Relaxed structures from a DFT study of an As dangling bond (backed by one Al, one Ga and one In) near the interface of Al2O3 on As-terminated In0.5Ga0.5As(001)

They can include metastable forms and reference structures, such as a clean host or a free molecule. Learned potentials proposed many of the starting structures, and made any amorphous part.

A periodic cell (Al58As56Ga24H3In24O81, charge +1), relaxed in HSE06:
246
Lattice="11.849 0 0 0 11.7451 0 -0.5169 -0.4714 31.2563" pbc="T T T"
As 3.644 3.781 0.112
As 2.026 1.827 0.318
As 7.917 2.025 0.261
As 8.145 7.725 0.26
As 10.668 4.837 0.364
As 0.725 6.46 0.439
As 9.623 9.666 0.621
As 3.547 9.517 0.665
In 5.854 8.693 1.523
In 5.727 2.933 1.713
In 11.752 2.885 1.719
Ga 3 11.669 1.705
Ga 8.495 11.714 1.703
Ga 2.671 5.493 1.792
In 11.764 8.59 1.833
Ga 9.047 5.949 1.852
As 4.222 7.086 3.007
As 10.126 1.3 3.07
As 7.427 4.424 3.076
As 4.316 1.333 3.244
As 7.293 10.138 3.208
As 1.454 10.241 3.15
As 1.444 4.143 3.401
As 10.215 7.296 3.487
Ga 8.753 2.832 4.535
Ga 2.854 8.64 4.514
In 5.759 5.734 4.652
In 11.666 11.597 4.673
Ga 2.894 2.731 4.763
In 11.753 5.699 4.846
Ga 8.716 8.744 4.757
In 5.806 11.59 4.78
As 7.432 1.382 6.107
As 10.063 4.22 6.15
As 7.325 7.226 6.139
As 1.531 7.253 6.132
As 4.154 10.084 6.113
As 1.454 1.282 6.154
As 4.238 4.242 6.173
As 10.101 10.179 6.196
Ga 8.752 -0.082 7.629
In 11.71 2.778 7.616
Ga 2.849 5.74 7.597
Ga 8.702 5.744 7.598
In -0.124 8.671 7.624
Ga 2.808 11.553 7.622
In 5.823 2.781 7.651
In 5.758 8.681 7.65
As 1.447 4.291 9.047
As 4.195 1.294 9.077
As 10.121 1.335 9.1
As 7.367 4.296 9.11
As 4.18 7.179 9.091
As 10.089 7.201 9.065
As 1.45 10.127 9.119
As 7.371 10.184 9.071
Ga 2.818 2.808 10.511
Ga 8.758 2.821 10.539
In 11.66 5.707 10.546
Ga 8.731 8.707 10.548
In -0.147 -0.136 10.58
In 5.796 -0.135 10.604
In 5.738 5.729 10.6
Ga 2.808 8.619 10.564
As 1.424 1.397 11.992
As 7.391 1.405 12.026
As 1.39 7.169 12.012
As 7.337 7.234 12.007
As 4.222 10.056 11.998
As 10.11 10.158 12.047
As 4.153 4.233 12.059
As 10.113 4.216 12.053
Ga 2.827 -0.149 13.307
Ga 8.684 5.716 13.411
Ga 8.787 -0.023 13.488
Ga 2.698 5.668 13.492
In -0.162 8.651 13.521
In -0.138 2.794 13.608
In 5.815 2.835 13.567
In 5.783 8.639 13.605
As 4.157 1.253 14.807
As 1.452 10.257 14.817
As 4.037 7.117 14.94
As 9.996 7.141 14.884
As 7.431 10.271 14.898
As 10.152 1.345 15.144
As 7.33 4.423 15.056
As 1.401 4.254 15.153
Ga 8.806 8.785 16.32
Ga 2.866 8.861 16.279
In 5.644 -0.201 16.37
Ga 2.786 2.527 16.424
Ga 8.717 2.939 16.468
In 11.538 5.788 16.502
In -0.065 -0.227 16.609
In 5.533 5.717 16.589
As 0.762 7.986 17.494
As 6.593 7.976 17.512
H 8.443 0.331 17.73
As 2.139 0.576 17.8
As 7.333 1.365 17.752
As 4.568 3.507 17.778
As 10.665 9.478 17.92
As 4.697 9.605 17.864
As 9.986 4.508 18.25
H 1.097 7.707 18.945
Al 2.991 3.957 19.445
O 9.574 -0.254 19.749
O 1.387 4.655 19.758
O 6.868 5.898 19.834
Al -0.181 3.726 19.87
Al 6.901 7.84 19.912
O -0.02 1.938 19.978
Al 8.623 5.714 19.987
Al 1.555 1.029 20.099
Al 7.449 1.735 20.178
O 6.919 9.606 20.206
O 4.486 0.353 20.313
O 8.758 7.487 20.413
Al 10.377 1.034 20.504
O 9.115 2.324 20.524
Al 8.301 10.668 20.531
O 3.799 5.165 20.57
Al 5.589 10.811 20.596
Al 4.497 1.967 20.743
O 2.729 2.504 20.687
O 6.093 2.796 20.7
O 7.087 0.164 20.931
Al 5.459 5.743 20.876
Al 2.101 5.842 21.047
O 5.427 7.506 21.082
O 1.121 -0.143 21.304
O 2.599 7.519 21.427
O 11.127 3.848 21.595
O 8.728 4.957 21.617
O 0.358 6.384 21.602
Al 9.813 8.253 21.676
O -0.342 8.882 21.886
O 9.107 9.883 21.898
Al 9.311 3.314 22.011
Al 4.119 8.305 22.003
O 4.695 10.025 21.997
O 10.481 0.721 22.284
O 6.228 5.127 22.406
Al 1.043 7.828 22.426
Al 0.617 10.388 22.396
O 4.416 2.642 22.491
Al 6.171 3.327 22.453
O 1.958 4.753 22.494
Al 0.16 4.984 22.627
O 7.775 2.543 22.652
Al 2.695 3.179 22.656
Al 7.907 5.898 22.932
O 9.265 7.164 22.997
O 1.87 9.367 23.083
Al 9.713 10.86 23.244
Al 11.396 1.842 23.315
O 1.227 2.415 23.268
Al 4.761 10.958 23.559
O 10.071 2.978 23.665
O 4.086 7.711 23.713
O 5.871 0.72 23.756
O 11.392 10.749 23.862
O 8.448 0.039 24.043
Al 7.431 1.491 24.035
O 3.513 0.49 24.079
O 1.225 7.22 24.116
O 7.084 7.071 24.227
O 6.109 3.133 24.313
O 11.399 5.156 24.31
Al 4.611 1.924 24.398
O 8.289 4.855 24.407
O 6.086 9.974 24.354
O 9.019 9.455 24.527
O 3.212 3.309 24.569
Al 8.793 7.732 24.622
Al 2.557 8.513 24.565
Al 5.391 7.187 24.765
O 3.713 9.95 24.845
Al 9.93 4.263 24.88
Al 7.66 10.448 24.939
O -0.038 1.436 25.005
Al 1.521 2.435 25.135
Al 6.66 4.605 25.119
O 5.114 5.48 25.226
Al -0.144 -0.24 25.426
Al 0.822 5.965 25.356
Al 2.988 -0.299 25.64
Al 3.606 4.625 25.746
O 7.838 1.656 25.853
O 2.513 5.932 25.957
O 9.566 7.026 25.971
Al 5.272 9.829 25.972
O 0.988 3.799 26.133
O 1.312 10.804 26.074
O 2.445 1.332 26.185
O 4.921 1.946 26.229
O 5.285 8.07 26.312
O 2.181 8.452 26.326
O 9.824 3.44 26.439
O 10.327 0.076 26.527
Al 9.467 1.663 26.619
O 7.057 10.248 26.576
Al 6.5 2.332 26.804
O 6.737 4.098 26.786
O 4.382 11.116 26.835
O 0.303 6.662 26.95
Al 10.602 7.556 27.241
O 11.148 9.267 27.335
Al 3.481 2.046 27.437
O 3.543 3.854 27.379
Al 1.127 9.542 27.378
Al 2.156 6.998 27.461
Al 1.048 3.675 27.887
Al 5.182 7.604 28.048
Al 10.578 10.847 28.034
Al 7.631 10.045 28.242
Al 9.63 3.721 28.287
O 3.799 6.522 28.3
O 9.273 1.958 28.375
O 1.783 2.141 28.437
Al 6.681 4.814 28.406
O 6.548 6.559 28.441
O 8.311 8.488 28.41
O 6.78 2.126 28.511
O 11.309 4.119 28.604
O 0.336 11.191 28.621
Al 4.706 11.234 28.585
O 1.689 5.219 28.696
O 1.771 8.435 28.682
O 8.98 11.145 28.717
O 4.362 1.334 28.846
O 8.404 4.907 28.776
O 10.295 6.762 28.817
O 4.689 9.161 28.758
Al 3.553 4.834 28.912
O 6.488 11.228 28.961
Al 8.387 6.863 29.067
O 2.92 11.018 29.086
Al 7.896 0.842 29.205
Al 1.595 0.526 29.254
O 5.293 4.169 29.334
Al -0.11 5.736 29.28
Al 3.063 9.284 29.575
Al 5.484 2.373 29.771
H 9.477 9.409 30.433

A periodic cell (Al58As56Ga24H3In24O81, net moment 1 μB), relaxed in HSE06:
246
Lattice="11.849 0 0 0 11.7451 0 -0.5169 -0.4714 31.2563" pbc="T T T"
As 3.658 4.046 0.006
As 1.749 1.516 0.345
As 7.942 2.04 0.266
As 8.14 7.731 0.265
As 10.649 4.83 0.379
As 0.692 6.466 0.462
As 3.516 9.433 0.644
As 9.608 9.679 0.641
In 5.828 8.685 1.534
In 5.642 3.063 1.587
Ga 8.478 -0.014 1.716
In 11.724 2.836 1.692
Ga 2.702 5.556 1.744
Ga 2.874 11.557 1.694
Ga 9.024 5.938 1.862
In 11.73 8.579 1.85
As 10.095 1.309 3.101
As 4.264 1.355 3.113
As 7.397 4.402 3.063
As 4.208 7.112 3.061
As 7.266 10.147 3.208
As 1.425 10.175 3.216
As 1.45 4.148 3.329
As 10.184 7.285 3.502
Ga 8.716 2.829 4.541
In 5.749 5.72 4.649
Ga 2.846 8.622 4.567
Ga 2.879 2.723 4.692
In 5.743 11.648 4.703
In 11.642 11.598 4.676
In 11.76 5.669 4.802
Ga 8.688 8.746 4.756
As 1.447 1.291 6.133
As 7.389 1.373 6.1
As 10.051 4.227 6.138
As 1.503 7.223 6.147
As 7.306 7.222 6.143
As 4.149 10.119 6.107
As 4.21 4.223 6.154
As 10.078 10.175 6.201
Ga 8.721 -0.085 7.616
In 5.795 2.781 7.639
In 11.695 2.778 7.592
Ga 2.832 5.719 7.589
Ga 8.695 5.746 7.59
In 5.74 8.694 7.632
In 11.704 8.662 7.617
Ga 2.792 11.565 7.61
As 1.431 4.278 9.05
As 4.176 1.297 9.081
As 10.102 1.336 9.084
As 7.351 4.294 9.099
As 4.164 7.18 9.074
As 10.073 7.2 9.071
As 1.434 10.128 9.107
As 7.354 10.18 9.074
Ga 2.802 2.804 10.512
Ga 8.744 2.821 10.525
In 11.649 5.703 10.539
Ga 2.793 8.618 10.548
Ga 8.716 8.706 10.546
In -0.164 -0.134 10.562
In 5.779 -0.134 10.597
In 5.725 5.734 10.582
As 1.407 1.392 11.992
As 7.38 1.405 12.021
As 10.099 4.214 12.048
As 1.379 7.168 12.006
As 7.322 7.231 12.006
As 4.206 10.055 11.992
As 10.098 10.161 12.042
As 4.144 4.237 12.053
Ga 2.814 -0.15 13.303
Ga 8.673 5.714 13.405
Ga 8.776 -0.022 13.482
Ga 2.69 5.669 13.485
In -0.172 8.653 13.511
In -0.151 2.793 13.602
In 5.806 2.838 13.558
In 5.769 8.642 13.597
As 4.151 1.253 14.802
As 1.442 10.253 14.815
As 4.026 7.12 14.935
As 9.985 7.143 14.877
As 7.419 10.273 14.895
As 10.142 1.345 15.145
As 1.392 4.254 15.146
As 7.323 4.422 15.056
Ga 8.796 8.785 16.314
Ga 2.861 8.863 16.275
In 5.635 -0.199 16.373
Ga 2.784 2.53 16.419
Ga 8.709 2.937 16.469
In 11.531 5.79 16.493
In -0.071 -0.227 16.606
In 5.525 5.722 16.581
As 0.753 7.987 17.491
As 6.585 7.979 17.513
H 8.437 0.334 17.736
As 2.133 0.578 17.794
As 7.325 1.367 17.763
As 4.568 3.515 17.767
As 10.656 9.478 17.915
As 4.686 9.604 17.864
As 9.989 4.511 18.25
H 1.081 7.699 18.942
Al 3.002 3.952 19.449
O 9.587 -0.241 19.751
O 1.4 4.66 19.756
O 6.875 5.904 19.833
Al -0.171 3.738 19.87
Al 6.909 7.846 19.912
O -0.012 1.95 19.976
Al 8.629 5.717 19.985
Al 1.562 1.04 20.096
Al 7.457 1.74 20.194
O 6.931 9.615 20.204
O 4.505 0.351 20.322
O 8.768 7.491 20.407
Al 10.389 1.046 20.511
O 9.124 2.333 20.527
Al 8.318 10.673 20.53
O 3.812 5.169 20.565
Al 5.611 10.819 20.624
O 2.74 2.499 20.67
O 6.092 2.792 20.709
Al 4.496 1.962 20.765
O 7.107 0.167 20.948
Al 5.468 5.749 20.878
Al 2.119 5.845 21.046
O 5.441 7.513 21.088
O 1.127 -0.135 21.298
O 2.621 7.523 21.421
O 11.136 3.864 21.592
O 8.734 4.961 21.613
O 0.379 6.39 21.597
Al 9.826 8.254 21.674
O -0.325 8.884 21.876
O 9.124 9.885 21.892
Al 9.324 3.322 22.017
Al 4.134 8.312 22.018
O 4.716 10.032 22.017
O 10.494 0.735 22.287
O 6.233 5.127 22.403
Al 1.067 7.839 22.414
Al 0.63 10.394 22.393
O 4.415 2.651 22.5
Al 6.175 3.328 22.461
O 1.975 4.761 22.495
O 7.785 2.546 22.65
Al 0.177 4.99 22.627
Al 2.71 3.198 22.714
Al 7.911 5.896 22.93
O 9.261 7.17 22.993
O 1.896 9.38 23.07
Al 9.719 10.855 23.246
Al 11.409 1.846 23.331
O 1.236 2.428 23.29
Al 4.774 10.968 23.583
O 10.088 2.99 23.669
O 4.097 7.713 23.722
O 5.88 0.735 23.767
O 11.399 10.743 23.851
O 8.456 0.038 24.034
Al 7.447 1.495 24.037
O 3.526 0.502 24.103
O 1.243 7.242 24.098
O 7.077 7.059 24.226
O 6.119 3.14 24.312
O 11.42 5.164 24.306
Al 4.622 1.935 24.432
O 8.303 4.853 24.395
O 6.104 9.992 24.371
O 9.023 9.453 24.523
O 3.223 3.312 24.597
Al 8.783 7.73 24.621
Al 2.567 8.529 24.578
Al 5.386 7.174 24.785
Al 9.948 4.278 24.89
O 3.733 9.956 24.855
O -0.024 1.42 25.011
Al 7.678 10.457 24.956
Al 6.674 4.611 25.119
Al 1.527 2.422 25.175
O 5.119 5.468 25.261
Al 0.836 6.004 25.337
Al -0.133 -0.258 25.422
Al 3.006 -0.296 25.664
O 7.861 1.659 25.843
Al 3.606 4.614 25.812
O 2.511 5.925 25.952
O 9.54 7.005 25.966
Al 5.292 9.833 25.99
O 1.333 10.782 26.03
O 2.462 1.327 26.224
O 0.996 3.772 26.167
O 4.924 1.993 26.257
O 5.305 8.074 26.317
O 2.201 8.439 26.335
O 9.847 3.445 26.441
O 10.324 0.065 26.506
Al 9.489 1.668 26.623
O 7.08 10.249 26.591
Al 6.526 2.333 26.805
O 6.798 4.093 26.773
O 4.41 11.126 26.849
O 0.288 6.69 26.89
Al 10.596 7.547 27.22
O 11.138 9.255 27.278
Al 1.124 9.538 27.37
Al 3.475 2.053 27.502
O 3.492 3.867 27.458
Al 2.144 6.964 27.493
Al 1.104 3.7 27.922
Al 10.583 10.819 28.001
Al 5.194 7.604 28.055
Al 9.675 3.717 28.3
O 3.827 6.517 28.301
Al 7.65 10.038 28.26
O 9.325 1.953 28.379
Al 6.74 4.841 28.375
O 6.586 6.58 28.426
O 8.359 8.493 28.409
O 1.784 2.124 28.487
O 6.835 2.065 28.486
O 0.375 11.127 28.522
O 11.344 4.116 28.636
Al 4.725 11.236 28.61
O 1.655 5.328 28.666
O 1.763 8.434 28.679
O 9.007 11.137 28.715
O 8.453 4.92 28.762
O 10.324 6.772 28.812
O 4.695 9.161 28.758
O 4.403 1.339 28.873
Al 3.611 4.864 29.04
O 6.508 11.2 28.995
Al 8.422 6.872 29.077
O 2.938 11.024 29.104
Al 7.944 0.828 29.223
Al 1.563 0.486 29.273
O 5.4 4.14 29.272
Al -0.1 5.744 29.309
Al 3.061 9.278 29.57
Al 5.563 2.378 29.75
H 9.484 9.419 30.459

A periodic cell (Al58As56Ga24H3In24O81, charge -1), relaxed in HSE06:
246
Lattice="11.849 0 0 0 11.7451 0 -0.5169 -0.4714 31.2563" pbc="T T T"
As 0.897 0.676 0.23
As 7.963 2.061 0.274
As 8.144 7.742 0.273
As 10.682 4.828 0.402
As 0.697 6.491 0.497
As 3.495 9.377 0.65
As 9.616 9.695 0.653
In 0.008 2.746 1.545
In 5.6 3.123 1.544
In 5.819 8.703 1.54
Ga 2.689 11.511 1.605
Ga 8.521 0.018 1.742
Ga 2.741 5.614 1.738
Ga 9.029 5.925 1.861
In 11.723 8.605 1.864
As 4.161 1.353 2.982
As 10.118 1.379 3.095
As 7.388 4.389 3.058
As 4.217 7.14 3.103
As 7.265 10.168 3.199
As 1.456 4.137 3.26
As 1.423 10.131 3.279
As 10.167 7.288 3.502
Ga 8.7 2.816 4.536
Ga 2.859 2.717 4.637
In 5.746 5.707 4.645
Ga 2.836 8.604 4.611
In 11.612 11.608 4.647
In 5.662 11.673 4.604
In 11.748 5.633 4.741
Ga 8.667 8.749 4.75
As 1.434 1.291 6.109
As 7.331 1.356 6.061
As 4.19 4.205 6.133
As 10.037 4.227 6.127
As 1.473 7.178 6.142
As 7.295 7.218 6.143
As 4.144 10.137 6.102
As 10.062 10.178 6.19
Ga 8.683 -0.088 7.581
In 5.776 2.774 7.618
In 11.684 2.773 7.566
Ga 2.815 5.695 7.575
Ga 8.69 5.747 7.576
In 5.729 8.7 7.614
In 11.688 8.651 7.588
Ga 2.776 11.574 7.591
As 1.417 4.262 9.046
As 4.159 1.299 9.076
As 10.077 1.332 9.054
As 7.336 4.289 9.081
As 4.148 7.176 9.053
As 10.062 7.201 9.066
As 1.417 10.122 9.084
As 7.34 10.178 9.069
In 11.664 -0.137 10.53
Ga 2.788 2.798 10.507
Ga 8.73 2.817 10.503
In 11.638 5.699 10.521
Ga 2.779 8.616 10.524
Ga 8.704 8.705 10.534
In 5.764 -0.134 10.581
In 5.712 5.734 10.558
As 1.387 1.382 11.979
As 7.369 1.404 12.008
As 4.135 4.238 12.043
As 10.087 4.209 12.033
As 1.368 7.163 11.991
As 7.309 7.226 11.995
As 4.191 10.053 11.976
As 10.086 10.162 12.031
Ga 2.801 -0.154 13.289
Ga 8.662 5.707 13.389
Ga 8.764 -0.021 13.469
In 5.799 2.838 13.544
Ga 2.68 5.669 13.471
In -0.183 8.649 13.49
In -0.165 2.791 13.588
In 5.757 8.646 13.577
As 4.144 1.251 14.787
As 1.428 10.248 14.798
As 4.016 7.126 14.919
As 9.975 7.138 14.862
As 7.408 10.274 14.885
As 7.318 4.421 15.048
As 10.128 1.346 15.137
As 1.382 4.25 15.133
Ga 8.783 8.78 16.299
Ga 2.854 8.869 16.261
In 5.628 -0.196 16.366
Ga 2.782 2.529 16.408
Ga 8.698 2.935 16.47
In 11.523 5.788 16.479
In -0.083 -0.229 16.587
In 5.515 5.73 16.559
As 0.743 7.987 17.477
As 6.578 7.978 17.51
H 8.427 0.336 17.748
As 4.567 3.536 17.74
As 2.121 0.568 17.77
As 7.316 1.37 17.776
As 10.643 9.477 17.895
As 4.678 9.604 17.852
As 9.995 4.518 18.256
H 1.066 7.694 18.928
Al 3.018 3.954 19.443
O 9.613 -0.222 19.755
O 1.417 4.672 19.762
O 6.887 5.913 19.836
Al -0.156 3.759 19.878
Al 6.921 7.855 19.91
O -0.003 1.972 19.966
Al 8.641 5.725 19.992
Al 1.569 1.055 20.069
Al 7.461 1.752 20.211
O 6.95 9.628 20.196
O 4.534 0.348 20.338
O 8.781 7.501 20.407
Al 10.405 1.07 20.518
O 9.129 2.349 20.537
Al 8.344 10.683 20.522
O 2.759 2.482 20.587
O 3.828 5.173 20.561
O 6.083 2.785 20.728
Al 5.644 10.829 20.655
Al 4.484 1.956 20.79
Al 5.479 5.759 20.881
O 7.138 0.172 20.966
Al 2.142 5.848 21.049
O 5.456 7.526 21.092
O 1.126 -0.115 21.279
O 2.644 7.529 21.414
O 11.153 3.877 21.602
O 8.745 4.972 21.621
O 0.402 6.396 21.603
Al 9.839 8.26 21.677
O -0.308 8.893 21.857
O 9.14 9.892 21.887
Al 9.336 3.334 22.033
Al 4.15 8.324 22.028
O 4.748 10.04 22.037
O 10.505 0.769 22.295
O 6.237 5.132 22.405
Al 1.091 7.862 22.393
Al 0.642 10.411 22.378
O 4.392 2.674 22.508
Al 6.17 3.333 22.475
O 1.999 4.783 22.514
Al 0.195 5.001 22.641
O 7.793 2.565 22.662
Al 2.73 3.248 22.842
Al 7.915 5.901 22.94
O 9.264 7.181 22.995
O 1.928 9.407 23.039
Al 9.724 10.862 23.245
O 1.248 2.457 23.336
Al 11.421 1.867 23.351
Al 4.793 10.984 23.603
O 10.106 3.019 23.686
O 4.106 7.722 23.728
O 5.89 0.761 23.764
O 11.402 10.741 23.83
O 8.468 0.047 24.034
Al 7.463 1.506 24.045
O 3.545 0.519 24.134
O 1.251 7.297 24.083
O 7.075 7.064 24.23
O 6.113 3.157 24.32
O -0.402 5.183 24.323
O 8.308 4.862 24.404
O 6.129 10.025 24.392
Al 4.64 1.941 24.478
O 9.033 9.458 24.522
Al 8.784 7.736 24.627
Al 2.578 8.57 24.579
O 3.239 3.316 24.653
Al 5.385 7.176 24.804
Al 9.962 4.305 24.917
O 3.763 9.968 24.859
O -0.019 1.398 25.016
Al 7.705 10.473 24.98
Al 6.678 4.619 25.136
Al 1.518 2.392 25.244
O 5.117 5.474 25.294
Al 0.83 6.097 25.326
Al -0.131 -0.283 25.417
Al 3.022 -0.298 25.687
O 7.875 1.669 25.843
Al 3.602 4.618 25.875
O 1.357 10.74 25.942
O 2.481 5.907 25.954
O 9.543 6.996 25.962
Al 5.318 9.843 26.012
O 2.472 1.306 26.281
O 4.937 1.998 26.29
O 0.992 3.7 26.252
O 5.327 8.085 26.327
O 2.229 8.429 26.333
O 10.319 0.057 26.493
O 9.858 3.455 26.457
Al 9.508 1.674 26.631
O 7.107 10.253 26.61
Al 6.545 2.331 26.827
O 6.82 4.091 26.781
O 0.278 6.736 26.87
O 4.42 11.116 26.88
Al 10.579 7.558 27.236
O 11.135 9.259 27.257
Al 1.133 9.544 27.35
O 3.483 3.863 27.514
Al 2.132 6.955 27.518
Al 3.47 2.041 27.574
Al 1.134 3.691 27.997
Al 10.619 10.825 28
Al 5.202 7.608 28.066
Al 9.702 3.712 28.328
O 3.844 6.508 28.284
Al 7.687 10.03 28.277
O 9.364 1.946 28.388
Al 6.772 4.854 28.376
O 6.603 6.59 28.43
O 8.407 8.481 28.39
O 0.459 11.116 28.377
O 6.88 2.039 28.491
O 1.813 2.103 28.583
O 11.363 4.103 28.688
O 1.633 5.375 28.671
O 1.771 8.447 28.67
O 9.042 11.131 28.721
Al 4.745 11.227 28.65
O 8.479 4.924 28.768
O 10.342 6.769 28.826
O 4.701 9.156 28.777
O 4.452 1.334 28.902
O 6.536 11.173 29.022
Al 3.671 4.883 29.094
Al 8.447 6.875 29.106
O 2.971 11.037 29.179
Al 7.987 0.817 29.251
O 5.453 4.126 29.26
Al 1.537 0.454 29.361
Al -0.1 5.738 29.361
Al 3.06 9.277 29.589
Al 5.619 2.375 29.763
H 9.515 9.428 30.478
As 3.15 3.694 31.24
